Relaxed structures from a DFT study of Zr on Si's site next to interstitial Li in SiO2 (P3221)

They can include metastable forms, forms that only their symmetry keeps from distorting, and reference structures, such as a clean host or a free molecule. Many lattices were held, and may come from another functional. Learned potentials proposed many of the starting structures, and made any amorphous part.

A supercell with the defect (1 Li, 96 O, 47 Si and 1 Zr atoms, charge +1), relaxed in r2SCAN:
145
Lattice="-12.2981 4.2602 0 -2.4596 -12.7805 0 7.3788 4.2602 10.8321" pbc="T T T"
Si -5.993 -10.558 0.004
Si -11.019 -2.017 0.026
Si -6.064 -2.015 0.013
Si -13.57 -5.997 0.141
Si -8.484 2.151 0.062
O -11.925 2.469 0.537
O -4.548 -10.266 0.649
O -12.004 -5.974 0.551
O -7.081 -6.044 0.638
O -2.177 -5.999 0.641
O -4.591 -1.827 0.643
O -6.986 2.35 0.61
O -9.557 -1.753 0.655
O -9.583 -6.762 1.105
O -4.625 -6.78 1.146
O -12.027 -2.52 1.19
O -7.084 -2.506 1.168
O -2.105 -2.536 1.158
O -9.501 1.72 1.228
O -4.521 1.665 1.155
O -2.097 -10.702 1.451
Si -11.042 -6.5 1.753
Si -6.072 -6.535 1.812
Si -1.198 -6.524 1.817
Si -8.547 -2.272 1.806
Si -3.568 -2.287 1.81
Si -5.989 1.862 1.791
Si -10.996 1.978 1.788
Si -3.638 -10.672 1.923
O -11.586 -7.891 2.359
O -9.08 -3.664 2.421
O 0.738 -3.654 2.403
O -6.534 0.492 2.438
O -6.618 -7.909 2.453
O -1.772 -7.889 2.462
O -4.093 -3.639 2.52
O -1.639 0.672 2.477
O -10.977 -5.394 2.928
O -3.49 -1.13 2.935
O 1.329 -1.141 2.93
O -5.961 2.997 2.927
O -5.993 -5.396 2.953
O -1.105 -5.42 2.998
O -8.487 -1.17 2.988
O -3.738 -9.561 3.091
Si -7.575 -8.579 3.574
Si -10.008 -4.282 3.59
Si -0.15 -4.273 3.605
Si -5.092 -4.247 3.637
Si -7.535 -0.025 3.604
Si -2.587 0.017 3.612
Si -10.02 4.27 3.56
Si -2.686 -8.473 3.664
O -8.655 -7.503 4.118
O -6.068 -3.108 4.247
O -8.445 1.175 4.178
O 1.357 1.154 4.217
O -3.567 -7.302 4.33
O -10.901 -3.14 4.296
O -1.063 -3.122 4.269
O -3.548 1.136 4.266
O -9.058 -4.958 4.709
O 0.838 -4.873 4.74
O -9.057 3.658 4.708
O -1.714 -9.125 4.78
O -6.655 -0.613 4.827
O -1.634 -0.598 4.765
O -4.198 3.635 4.78
O -4.223 -4.838 4.873
Si -8.603 -6.389 5.289
Si 1.352 -6.243 5.42
Si -6.082 -1.992 5.418
Si -1.093 -1.972 5.401
Si -8.505 2.286 5.353
Si -3.636 2.265 5.424
Si 1.293 2.263 5.388
Si -3.667 -6.212 5.505
O -7.067 -6.328 5.783
O -4.58 -1.756 5.966
O 0.369 -1.753 6.037
O -7.044 2.513 5.999
O 2.754 2.5 6.031
O -9.487 -1.757 6.08
O -2.175 2.536 6.058
O -2.208 -5.955 6.155
O 2.819 -2.484 6.544
O 0.295 1.733 6.542
O -7.084 5.972 6.533
O 0.316 -6.684 6.592
O -2.087 -2.438 6.595
O -4.62 1.733 6.596
O -4.651 -6.743 6.686
O -6.997 -2.489 6.675
Si -6.223 -6.763 7.083
Si -3.579 -2.193 7.144
Si -1.141 -6.496 7.237
Si 1.374 -2.24 7.202
Si -6.102 1.958 7.193
Si -1.154 2.002 7.192
Si 3.764 1.99 7.188
Si -8.495 -2.239 7.267
O -4.2 4.61 7.735
O -4.045 -3.592 7.835
O -6.656 0.565 7.795
O -1.697 0.629 7.836
O -1.64 -7.862 7.915
O -8.984 -3.655 7.862
O 0.865 -3.637 7.86
O 3.237 0.624 7.861
O -6.516 -5.656 8.226
O -3.577 -1.103 8.335
O 3.863 3.126 8.335
O -1.078 -5.335 8.405
O 1.399 -1.151 8.391
O -6.098 3.005 8.429
O -1.034 3.102 8.366
O 3.819 -5.397 8.453
Si 2.355 -8.543 9.001
Zr -5.466 -4.277 9.04
Li -2.615 -4.257 9.03
Si -0.021 -4.256 9.038
Si -2.622 0.015 9.003
Si 2.3 0.025 9.033
Si -7.582 0.08 9.031
Si -5.121 4.152 8.997
Si -0.122 4.234 9.043
O 1.445 -7.374 9.639
O 3.762 -3 9.582
O 1.334 1.161 9.645
O -6.008 5.351 9.616
O -1.078 -3.178 9.676
O -3.554 1.119 9.701
O -1.114 5.33 9.695
O -6.473 -2.865 9.847
O -1.658 -0.649 10.121
O -4.018 -4.958 10.221
O 0.845 -4.9 10.216
O 3.209 -0.544 10.245
O -4.17 3.61 10.186
O 0.821 3.649 10.216
O 5.727 3.595 10.17
O -6.656 -0.348 10.3
Si -1.153 -1.996 10.826
Si 3.741 -1.954 10.823
Si 6.248 2.201 10.789
